Relaxed structures: Ru(0001) on BaSO4(001) (baryte structure)

The metal film is strained to fit the substrate, and the learned potential PET-MAD placed it. DFT then relaxed the substrate's upper half and the film's two nearest planes, with the rest of the film rigid.

The interface (8 Ba, 32 O, 32 Ru and 8 S atoms), relaxed in r2SCAN+rVV10:
80
Lattice="0 5.4079 0 -8.8478 0 0 0 0 33.3644" pbc="T T F"
O -7.122 1.111 5.5
O -0.708 0.878 5.826
S -8.257 1.113 6.445
O -3.685 2.506 6.386
Ba -6.027 3.875 6.413
O -3.839 0.068 6.521
O -8.248 2.423 7.187
S -3.863 1.338 7.285
O -8.02 0.027 7.463
Ba -1.658 4.075 7.543
O -5.173 1.474 7.966
O -2.744 1.321 8.265
O -6.094 4.061 9.077
O -3.669 4.019 9.445
Ba -7.23 1.331 9.808
O -0.707 2.868 10
O -0.738 5.271 10.01
S -4.996 4.044 10.074
O -5.162 2.846 10.94
S -0.574 4.069 10.877
O -5.129 5.255 10.929
Ba -2.798 1.37 11.076
O -8.092 4.083 11.498
O -1.666 4.056 11.875
O -7.181 1.345 12.65
O -0.759 1.37 12.989
Ba -6.063 4.078 13.41
O -3.7 0.154 13.537
S -8.287 1.363 13.633
O -3.729 2.563 13.556
S -3.843 1.349 14.412
O -8.164 0.168 14.52
O -8.14 2.572 14.495
Ba -1.636 4.044 14.656
O -5.152 1.325 15.075
O -2.716 1.362 15.378
O -6.16 4.014 16.207
O -3.721 4.182 16.466
Ba -7.181 1.396 17.003
O -0.85 2.798 17.104
S -5.021 4.047 17.164
O -0.473 5.158 17.415
O -5.031 2.789 17.942
Ba -2.88 1.173 18.092
S -0.62 3.86 18.124
O -5.204 5.218 18.053
O -8.26 3.508 18.899
O -1.833 3.947 18.991
Ru -8.351 3.049 21.285
Ru -1.749 4.385 21.295
Ru -8.369 0.371 21.356
Ru -3.955 0.364 21.373
Ru -6.152 1.663 21.355
Ru -1.738 1.674 21.376
Ru -3.964 3.025 21.368
Ru -6.136 4.415 21.352
Ru -6.871 0.339 23.445
Ru -2.437 0.343 23.423
Ru -4.655 1.691 23.441
Ru -0.224 1.693 23.432
Ru -6.868 3.044 23.426
Ru -0.23 4.399 23.428
Ru -2.442 3.04 23.452
Ru -4.656 4.396 23.455
Ru -8.364 0.34 25.597
Ru -3.94 0.34 25.597
Ru -6.152 1.692 25.597
Ru -1.728 1.692 25.597
Ru -8.364 3.044 25.597
Ru -3.94 3.044 25.597
Ru -6.152 4.396 25.597
Ru -1.728 4.396 25.597
Ru -6.889 0.34 27.725
Ru -2.465 0.34 27.725
Ru -4.677 1.692 27.725
Ru -0.253 1.692 27.725
Ru -6.889 3.044 27.725
Ru -2.465 3.044 27.725
Ru -4.677 4.396 27.725
Ru -0.253 4.396 27.725

The substrate's slab alone (8 Ba, 32 O and 8 S atoms), relaxed in r2SCAN+rVV10:
48
Lattice="0 5.4079 0 -8.8478 0 0 0 0 33.3644" pbc="T T F"
O -7.122 1.111 5.5
O -0.708 0.878 5.826
S -8.257 1.113 6.445
O -3.685 2.506 6.386
Ba -6.027 3.875 6.413
O -3.839 0.068 6.521
O -8.248 2.423 7.187
S -3.863 1.338 7.285
O -8.02 0.027 7.463
Ba -1.658 4.075 7.543
O -5.173 1.474 7.966
O -2.744 1.321 8.265
O -6.094 4.061 9.077
O -3.669 4.019 9.445
Ba -7.23 1.331 9.808
O -0.707 2.868 10
O -0.738 5.271 10.01
S -4.996 4.044 10.074
O -5.162 2.846 10.94
S -0.574 4.069 10.877
O -5.129 5.255 10.929
Ba -2.798 1.37 11.076
O -8.092 4.083 11.498
O -1.666 4.056 11.875
O -7.203 1.347 12.613
O -0.778 1.371 12.984
Ba -6.069 4.083 13.409
O -3.713 0.163 13.539
S -8.297 1.368 13.608
O -3.735 2.572 13.553
S -3.875 1.361 14.406
O -8.163 0.176 14.496
O -8.14 2.579 14.464
Ba -1.644 4.058 14.677
O -5.202 1.343 15.036
O -2.777 1.372 15.403
O -6.148 4.045 16.222
O -3.718 4.193 16.509
Ba -7.226 1.39 16.943
O -0.861 2.746 17.026
S -5.024 4.061 17.197
O -0.639 5.145 17.285
O -5.048 2.792 17.963
S -0.632 3.841 18.037
Ba -2.86 1.193 18.066
O -5.197 5.229 18.095
O -8.186 3.614 18.669
O -1.775 3.844 18.973

The substrate's slab alone (8 Ba, 32 O and 8 S atoms), relaxed in r2SCAN+rVV10:
48
Lattice="0 5.4079 0 -8.8478 0 0 0 0 33.3644" pbc="T T F"
O -7.122 1.111 5.5
O -0.708 0.878 5.826
S -8.257 1.113 6.445
O -3.685 2.506 6.386
Ba -6.027 3.875 6.413
O -3.839 0.068 6.521
O -8.248 2.423 7.187
S -3.863 1.338 7.285
O -8.02 0.027 7.463
Ba -1.658 4.075 7.543
O -5.173 1.474 7.966
O -2.744 1.321 8.265
O -6.094 4.061 9.077
O -3.669 4.019 9.445
Ba -7.23 1.331 9.808
O -0.707 2.868 10
O -0.738 5.271 10.01
S -4.996 4.044 10.074
O -5.162 2.846 10.94
S -0.574 4.069 10.877
O -5.129 5.255 10.929
Ba -2.798 1.37 11.076
O -8.092 4.083 11.498
O -1.666 4.056 11.875
O -7.182 1.352 12.606
O -0.757 1.326 12.979
Ba -6.053 4.043 13.404
O -3.689 2.568 13.538
O -3.723 0.159 13.551
S -8.276 1.341 13.602
S -3.856 1.371 14.405
O -8.114 0.141 14.473
O -8.145 2.544 14.477
Ba -1.621 4.083 14.673
O -5.182 1.397 15.034
O -2.758 1.354 15.402
O -6.11 4.094 16.214
O -3.682 3.943 16.513
Ba -7.196 1.342 16.936
O -0.833 5.394 17.023
S -4.991 4.079 17.193
O -0.616 2.993 17.27
S -0.597 4.295 18.027
O -5.016 5.35 17.956
Ba -2.829 1.541 18.065
O -5.168 2.912 18.093
O -8.141 4.512 18.643
O -1.727 4.291 18.977

The strained film alone (32 Ru atoms), relaxed in r2SCAN+rVV10:
32
Lattice="0 5.4079 0 -8.8478 0 0 0 0 33.3644" pbc="T T F"
Ru -8.678 0.922 21.154
Ru -4.254 0.922 21.154
Ru -6.466 2.274 21.154
Ru -2.042 2.274 21.154
Ru -8.678 3.626 21.154
Ru -4.254 3.626 21.154
Ru -6.466 4.978 21.154
Ru -2.042 4.978 21.154
Ru -7.179 0.922 23.248
Ru -2.755 0.922 23.248
Ru -4.967 2.274 23.248
Ru -0.543 2.274 23.248
Ru -7.179 3.626 23.248
Ru -2.755 3.626 23.248
Ru -4.967 4.978 23.248
Ru -0.543 4.978 23.248
Ru -8.675 0.923 25.405
Ru -4.252 0.923 25.405
Ru -6.463 2.275 25.405
Ru -2.04 2.275 25.405
Ru -8.675 3.627 25.405
Ru -4.252 3.627 25.405
Ru -6.463 4.979 25.405
Ru -2.04 4.979 25.405
Ru -7.201 0.923 27.533
Ru -2.777 0.923 27.533
Ru -4.989 2.275 27.533
Ru -0.565 2.275 27.533
Ru -7.201 3.627 27.533
Ru -2.777 3.627 27.533
Ru -4.989 4.979 27.533
Ru -0.565 4.979 27.533
